Relaxed crystal structures

La2PdSiO6 (I4mm), relaxed in r2SCAN:
{"group": "I4mm", "cell": {"a": 5.332, "c": 8.611}, "sites": [["La", "4b", 0, 0.5, 0], ["Pd", "2a", 0, 0, 0.2281], ["Si", "2a", 0, 0, 0.7171], ["O", "2a", 0, 0, 0.5094], ["O", "2a", 0, 0, 0.9163], ["O", "8c", 0.2372, 0.2372, 0.6985]]}

La2PdSiO6 (Pnma), relaxed in r2SCAN:
{"group": "Pnma", "cell": {"a": 11.849, "b": 5.474, "c": 8.847}, "sites": [["La", "4c", 0.1127, 0.25, 0.9539], ["La", "4c", 0.0606, 0.75, 0.6751], ["Pd", "4c", 0.0903, 0.75, 0.2928], ["Si", "4c", 0.1961, 0.25, 0.502], ["O", "8d", 0.0332, 0.5011, 0.1504], ["O", "8d", 0.1232, 0.4938, 0.454], ["O", "4c", 0.1882, 0.25, 0.686], ["O", "4c", 0.3155, 0.25, 0.4129]]}

La2PdSiO6 (C2/c), relaxed in r2SCAN:
{"group": "C2/c", "cell": {"a": 10.951, "b": 7.323, "c": 7.153, "beta": 97.01}, "sites": [["La", "8f", 0.2073, 0.7854, 0.245], ["Pd", "4a", 0, 0, 0], ["Si", "4e", 0, 0.3642, 0.25], ["O", "8f", 0.9222, 0.2281, 0.0907], ["O", "8f", 0.1115, 0.4832, 0.185], ["O", "8f", 0.1747, 0.0863, 0.0451]]}

La2PdSiO6 (C2/m), relaxed in r2SCAN:
{"group": "C2/m", "cell": {"a": 20.34, "b": 5.667, "c": 9.527, "beta": 96.41}, "sites": [["La", "4i", 0.0399, 0, 0.8205], ["La", "4i", 0.0838, 0.5, 0.1085], ["La", "4i", 0.1462, 0.5, 0.4687], ["La", "4i", 0.211, 0, 0.761], ["Pd", "4i", 0.0654, 0, 0.4616], ["Pd", "4i", 0.0232, 0.5, 0.6456], ["Si", "4i", 0.1808, 0.5, 0.8933], ["Si", "4i", 0.2903, 0.5, 0.6776], ["O", "4g", 0, 0.2513, 0], ["O", "8j", 0.0465, 0.2632, 0.3131], ["O", "8j", 0.0914, 0.2377, 0.6146], ["O", "8j", 0.1358, 0.2655, 0.8976], ["O", "8j", 0.3194, 0.2479, 0.7326], ["O", "4i", 0.2358, 0.5, 0.025], ["O", "4i", 0.2129, 0.5, 0.7357], ["O", "4i", 0.2742, 0.5, 0.5055]]}

La2PdSiO6 (P2/m), relaxed in r2SCAN:
{"group": "P2/m", "cell": {"a": 20.36, "b": 5.646, "c": 9.524, "beta": 96.53}, "sites": [["La", "2m", 0.1546, 0, 0.0976], ["La", "2m", 0.08, 0, 0.4521], ["La", "2n", 0.2038, 0.5, 0.3876], ["La", "2n", 0.0324, 0.5, 0.1792], ["La", "2n", 0.2632, 0.5, 0.7464], ["La", "2m", 0.3228, 0, 0.0352], ["La", "2n", 0.4115, 0.5, 0.5152], ["La", "2m", 0.4703, 0, 0.8195], ["Pd", "2m", 0.1812, 0, 0.7391], ["Pd", "2m", 0.0488, 0, 0.8097], ["Pd", "2n", 0.1378, 0.5, 0.9205], ["Pd", "2n", 0.0919, 0.5, 0.6285], ["Si", "2n", 0.2967, 0.5, 0.1712], ["Si", "2n", 0.4075, 0.5, 0.9609], ["Si", "2m", 0.4305, 0, 0.3757], ["Si", "2m", 0.3274, 0, 0.6009], ["O", "4o", 0.12, 0.2506, 0.281], ["O", "4o", 0.1628, 0.2642, 0.5913], ["O", "4o", 0.0685, 0.2587, 0.9617], ["O", "4o", 0.207, 0.2388, 0.8912], ["O", "4o", 0.0228, 0.2419, 0.6548], ["O", "4o", 0.2512, 0.2657, 0.1717], ["O", "4o", 0.4765, 0.2336, 0.3632], ["O", "4o", 0.4353, 0.245, 0.0171], ["O", "4o", 0.2971, 0.2528, 0.5503], ["O", "2n", 0.3483, 0.5, 0.3092], ["O", "2m", 0.3724, 0, 0.2508], ["O", "2n", 0.3297, 0.5, 0.0139], ["O", "2m", 0.4023, 0, 0.5364], ["O", "2n", 0.3976, 0.5, 0.7883], ["O", "2m", 0.3464, 0, 0.7733]]}

La2Si2O7 (C2/m), relaxed in r2SCAN:
{"group": "C2/m", "cell": {"a": 13.1, "b": 5.642, "c": 9.403, "beta": 123.35}, "sites": [["La", "4i", 0.8398, 0.5, 0.8412], ["La", "4i", 0.9368, 0, 0.624], ["Si", "4i", 0.8732, 0, 0.0143], ["Si", "4i", 0.6765, 0, 0.6187], ["O", "8j", 0.9597, 0.232, 0.1028], ["O", "8j", 0.6222, 0.2546, 0.6219], ["O", "4i", 0.7649, 0, 0.0422], ["O", "4i", 0.8182, 0, 0.8025], ["O", "4i", 0.701, 0, 0.4648]]}

La2PdSiO6 (P-1), relaxed in r2SCAN:
{"group": "P-1", "cell": {"a": 22.306, "b": 5.634, "c": 9.384, "alpha": 91.54, "beta": 94.63, "gamma": 89.59}, "sites": [["La", "2i", 0.1444, -0.006, 0.095], ["La", "2i", 0.0741, 0.0006, 0.4526], ["La", "2i", 0.1837, 0.5, 0.3596], ["La", "2i", 0.0262, 0.4951, 0.1784], ["La", "2i", 0.2375, 0.4874, 0.7396], ["La", "2i", 0.3175, 0.0128, 0.9413], ["La", "2i", 0.4119, 0.5091, 0.6888], ["La", "1d", 0.5, 0, 0], ["La", "1f", 0.5, 0, 0.5], ["Pd", "2i", 0.1698, -0.0056, 0.7394], ["Pd", "2i", 0.0479, -0.0011, 0.807], ["Pd", "2i", 0.1272, 0.4973, 0.9217], ["Pd", "2i", 0.0902, 0.496, 0.6248], ["Si", "2i", 0.2736, -0.0384, 0.2663], ["Si", "2i", 0.3318, 0.9689, 0.5856], ["Si", "2i", 0.4495, 0.4555, 0.297], ["Si", "2i", 0.3825, 0.4967, 0.0145], ["O", "2i", 0.1043, 0.2512, 0.2754], ["O", "2i", 0.1046, 0.7469, 0.2726], ["O", "2i", 0.156, 0.2503, 0.5863], ["O", "2i", 0.155, 0.7348, 0.5838], ["O", "2i", 0.064, 0.2584, 0.9615], ["O", "2i", 0.0632, 0.7428, 0.9583], ["O", "2i", 0.1918, 0.2339, 0.8987], ["O", "2i", 0.1905, 0.757, 0.8928], ["O", "2i", 0.0262, 0.241, 0.6532], ["O", "2i", 0.0257, 0.7536, 0.6496], ["O", "2i", 0.2279, 0.7504, 0.2089], ["O", "2i", 0.2318, 0.1966, 0.2442], ["O", "2i", 0.3304, -0.0296, 0.1724], ["O", "2i", 0.2896, -0.0818, 0.4384], ["O", "2i", 0.3211, 0.2316, 0.6566], ["O", "2i", 0.3125, 0.7782, 0.7036], ["O", "2i", 0.4017, 0.905, 0.5707], ["O", "2i", 0.49, 0.6976, 0.2948], ["O", "2i", 0.4943, 0.2408, 0.2454], ["O", "2i", 0.4326, 0.3896, 0.4557], ["O", "2i", 0.3901, 0.4795, 0.1859], ["O", "2i", 0.4156, 0.2669, 0.9392], ["O", "2i", 0.4089, 0.7417, 0.9544], ["O", "2i", 0.3132, 0.4676, 0.9485]]}

La2PdSiO6 (Pmma), relaxed in r2SCAN:
{"group": "Pmma", "cell": {"a": 8.249, "b": 7.452, "c": 4.324}, "sites": [["La", "4g", 0, 0.2367, 0], ["Pd", "2e", 0.25, 0, 0.4898], ["Si", "2f", 0.25, 0.5, 0.5211], ["O", "2c", 0, 0, 0.5], ["O", "2e", 0.25, 0, 0.9758], ["O", "4j", 0.0941, 0.5, 0.7518], ["O", "4k", 0.25, 0.3193, 0.3097]]}

La2PdSiO6 (P1), relaxed in r2SCAN:
{"group": "P1", "cell": {"a": 5.653, "b": 9.445, "c": 22.162, "alpha": 94.99, "beta": 90.47, "gamma": 90.74}, "sites": [["La", "1a", 0, 0, 0], ["La", "1a", 0.0006, 0.0137, 0.8158], ["La", "1a", 0.0229, 0.485, 0.2499], ["La", "1a", 0.0236, 0.8418, 0.1797], ["La", "1a", 0.0302, 0.3892, 0.3987], ["La", "1a", 0.0308, 0.0337, 0.4693], ["La", "1a", 0.4649, 0.638, 0.7368], ["La", "1a", 0.488, 0.2568, 0.9146], ["La", "1a", 0.5097, 0.6784, 0.5614], ["La", "1a", 0.5184, 0.5765, 0.1401], ["La", "1a", 0.522, 0.1938, 0.0872], ["La", "1a", 0.5257, 0.116, 0.3506], ["La", "1a", 0.5279, 0.7585, 0.2984], ["La", "1a", 0.5386, 0.2973, 0.5093], ["La", "1a", 0.9641, 0.4532, 0.8242], ["La", "1a", 0.9876, 0.8795, 0.6398], ["Pd", "1a", 0.0217, 0.1966, 0.1547], ["Pd", "1a", 0.023, 0.6772, 0.4941], ["Pd", "1a", 0.0251, 0.13, 0.2769], ["Pd", "1a", 0.0281, 0.7446, 0.3724], ["Pd", "1a", 0.5227, 0.0152, 0.1978], ["Pd", "1a", 0.5245, 0.3121, 0.2341], ["Pd", "1a", 0.5257, 0.5623, 0.4146], ["Pd", "1a", 0.5292, 0.8597, 0.452], ["Si", "1a", 0.0086, 0.207, 0.6002], ["Si", "1a", 0.0277, 0.3518, 0.9914], ["Si", "1a", 0.0401, 0.6736, 0.0495], ["Si", "1a", 0.5037, 0.9635, 0.7045], ["Si", "1a", 0.5127, 0.9318, 0.9354], ["Si", "1a", 0.5138, 0.2491, 0.7701], ["Si", "1a", 0.5291, 0.635, 0.8747], ["Si", "1a", 0.9971, 0.5289, 0.6562], ["O", "1a", 0.0202, 0.1132, 0.6573], ["O", "1a", 0.0295, 0.7708, 0.9936], ["O", "1a", 0.0731, 0.5031, 0.03], ["O", "1a", 0.0748, 0.5118, 0.7251], ["O", "1a", 0.081, 0.3542, 0.9199], ["O", "1a", 0.2104, 0.6302, 0.6326], ["O", "1a", 0.2283, 0.2403, 0.0123], ["O", "1a", 0.24, 0.1864, 0.5578], ["O", "1a", 0.2574, 0.7225, 0.0953], ["O", "1a", 0.2592, 0.0423, 0.1344], ["O", "1a", 0.2626, 0.8361, 0.5141], ["O", "1a", 0.2664, 0.8981, 0.7355], ["O", "1a", 0.2685, 0.59, 0.3501], ["O", "1a", 0.2701, 0.2864, 0.2987], ["O", "1a", 0.2723, 0.2327, 0.8099], ["O", "1a", 0.2741, 0.0008, 0.9071], ["O", "1a", 0.2742, 0.6632, 0.2196], ["O", "1a", 0.2809, 0.3516, 0.1687], ["O", "1a", 0.281, 0.5237, 0.4795], ["O", "1a", 0.2812, 0.9781, 0.2616], ["O", "1a", 0.2825, 0.6222, 0.8364], ["O", "1a", 0.2845, 0.2122, 0.4296], ["O", "1a", 0.2887, 0.8977, 0.3879], ["O", "1a", 0.5053, 0.1353, 0.7109], ["O", "1a", 0.5115, 0.8914, 0.6356], ["O", "1a", 0.5142, 0.7613, 0.929], ["O", "1a", 0.5336, 0.9961, 0.0058], ["O", "1a", 0.5793, 0.4066, 0.7533], ["O", "1a", 0.608, 0.4848, 0.8988], ["O", "1a", 0.7274, 0.6721, 0.8248], ["O", "1a", 0.7289, 0.2087, 0.817], ["O", "1a", 0.7443, 0.9065, 0.736], ["O", "1a", 0.7491, 0.0014, 0.9056], ["O", "1a", 0.7591, 0.623, 0.6492], ["O", "1a", 0.7653, 0.3502, 0.1682], ["O", "1a", 0.7658, 0.522, 0.4805], ["O", "1a", 0.7665, 0.9763, 0.2613], ["O", "1a", 0.7702, 0.6619, 0.2197], ["O", "1a", 0.7716, 0.2796, 0.0042], ["O", "1a", 0.7734, 0.8969, 0.3888], ["O", "1a", 0.7804, 0.2112, 0.4297], ["O", "1a", 0.7823, 0.0386, 0.1333], ["O", "1a", 0.7826, 0.5884, 0.3507], ["O", "1a", 0.7835, 0.2848, 0.2985], ["O", "1a", 0.7892, 0.8314, 0.5176], ["O", "1a", 0.7963, 0.1465, 0.5544], ["O", "1a", 0.8106, 0.6968, 0.0925], ["O", "1a", 0.9596, 0.3784, 0.6155]]}

La2PdSiO6 (P-1), relaxed in r2SCAN:
{"group": "P-1", "cell": {"a": 6.68, "b": 5.459, "c": 9.08, "alpha": 90.43, "beta": 59.87, "gamma": 89.29}, "sites": [["La", "2i", 0.2268, 0.2431, 0.8775], ["La", "2i", 0.1241, 0.7421, 0.6257], ["Pd", "2i", 0.1916, 0.7473, 0.2217], ["Si", "2i", 0.3866, 0.2453, 0.3743], ["O", "2i", 0.0765, 0.5061, 0.1226], ["O", "2i", 0.079, 0.9961, 0.1251], ["O", "2i", 0.2457, 0.4818, 0.3585], ["O", "2i", 0.2552, 1.0012, 0.3621], ["O", "2i", 0.3584, 0.259, 0.5634], ["O", "2i", 0.6558, 0.2406, 0.2304]]}

La2PdSiO6 (P212121), relaxed in r2SCAN:
{"group": "P2_12_12_1", "cell": {"a": 12.099, "b": 5.33, "c": 8.837}, "sites": [["La", "4a", 0.1155, 0.2545, 0.2175], ["La", "4a", 0.0746, 0.7956, 0.9302], ["Pd", "4a", 0.0906, 0.7913, 0.5492], ["Si", "4a", 0.1956, 0.2736, 0.7536], ["O", "4a", 0.0456, 0.5127, 0.4129], ["O", "4a", 0.0136, 0.006, 0.4022], ["O", "4a", 0.175, 0.5775, 0.7213], ["O", "4a", 0.0932, 0.1005, 0.6881], ["O", "4a", 0.185, 0.223, 0.9348], ["O", "4a", 0.3106, 0.1999, 0.6704]]}

La2PdSiO6 (P21/c), relaxed in r2SCAN:
{"group": "P2_1/c", "cell": {"a": 8.117, "b": 5.345, "c": 13.714, "beta": 106.05}, "sites": [["La", "4e", 0.1135, 0.2261, 0.3914], ["La", "4e", 0.3864, 0.7497, 0.5596], ["Pd", "4e", 0.2723, 0.7206, 0.299], ["Si", "4e", 0.1384, 0.2299, 0.1292], ["O", "4e", 0.05, 0.7392, 0.4543], ["O", "4e", 0.1291, 0.0744, 0.7194], ["O", "4e", 0.1797, 0.5573, 0.6713], ["O", "4e", 0.2778, 0.1916, 0.5707], ["O", "4e", 0.3574, 0.0042, 0.9141], ["O", "4e", 0.3651, 0.5107, 0.8978]]}

La2PdSiO6 (P21/c), relaxed in r2SCAN+rVV10:
{"group": "P2_1/c", "cell": {"a": 8.064, "b": 5.333, "c": 13.632, "beta": 105.7}, "sites": [["La", "4e", 0.1139, 0.2246, 0.3911], ["La", "4e", 0.3857, 0.7487, 0.5604], ["Pd", "4e", 0.2728, 0.7201, 0.2987], ["Si", "4e", 0.1386, 0.2296, 0.1289], ["O", "4e", 0.0502, 0.7399, 0.455], ["O", "4e", 0.1286, 0.0743, 0.7193], ["O", "4e", 0.1791, 0.5579, 0.6712], ["O", "4e", 0.2798, 0.1933, 0.5705], ["O", "4e", 0.358, 0.0043, 0.914], ["O", "4e", 0.3663, 0.5108, 0.897]]}

La2PdSiO6 (Pnma), relaxed in r2SCAN+rVV10:
{"group": "Pnma", "cell": {"a": 15.218, "b": 5.414, "c": 6.591}, "sites": [["La", "4c", 0.0666, 0.25, 0.2049], ["La", "4c", 0.3042, 0.25, 0.985], ["Pd", "4c", 0.3553, 0.25, 0.4937], ["Si", "4c", 0.0623, 0.25, 0.6952], ["O", "4c", 0.1368, 0.25, 0.5236], ["O", "4c", 0.4644, 0.25, 0.9048], ["O", "8d", 0.0706, 0.0107, 0.8449], ["O", "8d", 0.1989, -0.0006, 0.1687]]}

La2PdSiO6 (P21/c), relaxed in r2SCAN:
{"group": "P2_1/c", "cell": {"a": 6.858, "b": 6.449, "c": 12.975, "beta": 105.38}, "sites": [["La", "4e", 0.153, 0.0958, 0.2317], ["La", "4e", 0.2743, 0.6128, 0.063], ["Pd", "4e", 0.1588, 0.146, 0.9589], ["Si", "4e", 0.4372, 0.6337, 0.351], ["O", "4e", 0.0553, 0.7452, 0.164], ["O", "4e", 0.0679, 0.1918, 0.5725], ["O", "4e", 0.2351, 0.0112, 0.834], ["O", "4e", 0.3653, 0.0039, 0.0782], ["O", "4e", 0.4039, 0.642, 0.9031], ["O", "4e", 0.4906, 0.6763, 0.2383]]}

Ac2PdSiO6 (P21/c), relaxed in r2SCAN:
{"group": "P2_1/c", "cell": {"a": 8.424, "b": 5.443, "c": 13.851, "beta": 106.12}, "sites": [["Ac", "4e", 0.1117, 0.2301, 0.3874], ["Ac", "4e", 0.3859, 0.7483, 0.5642], ["Pd", "4e", 0.2743, 0.7263, 0.3003], ["Si", "4e", 0.1391, 0.2341, 0.13], ["O", "4e", 0.0448, 0.7396, 0.451], ["O", "4e", 0.1363, 0.0613, 0.7165], ["O", "4e", 0.1751, 0.5426, 0.6781], ["O", "4e", 0.2745, 0.2035, 0.571], ["O", "4e", 0.3593, 0.0008, 0.9119], ["O", "4e", 0.3665, 0.5142, 0.8992]]}

Ac2PdSiO6 (P21/c), relaxed in r2SCAN:
{"group": "P2_1/c", "cell": {"a": 7.054, "b": 6.557, "c": 13.374, "beta": 106.11}, "sites": [["Ac", "4e", 0.1588, 0.0949, 0.2318], ["Ac", "4e", 0.2731, 0.6171, 0.0611], ["Pd", "4e", 0.1649, 0.1455, 0.9591], ["Si", "4e", 0.4347, 0.6346, 0.3515], ["O", "4e", 0.0468, 0.7442, 0.1601], ["O", "4e", 0.0715, 0.1984, 0.5682], ["O", "4e", 0.2397, 0.0112, 0.837], ["O", "4e", 0.3698, 0.0105, 0.0784], ["O", "4e", 0.4002, 0.643, 0.8998], ["O", "4e", 0.4814, 0.6765, 0.2411]]}
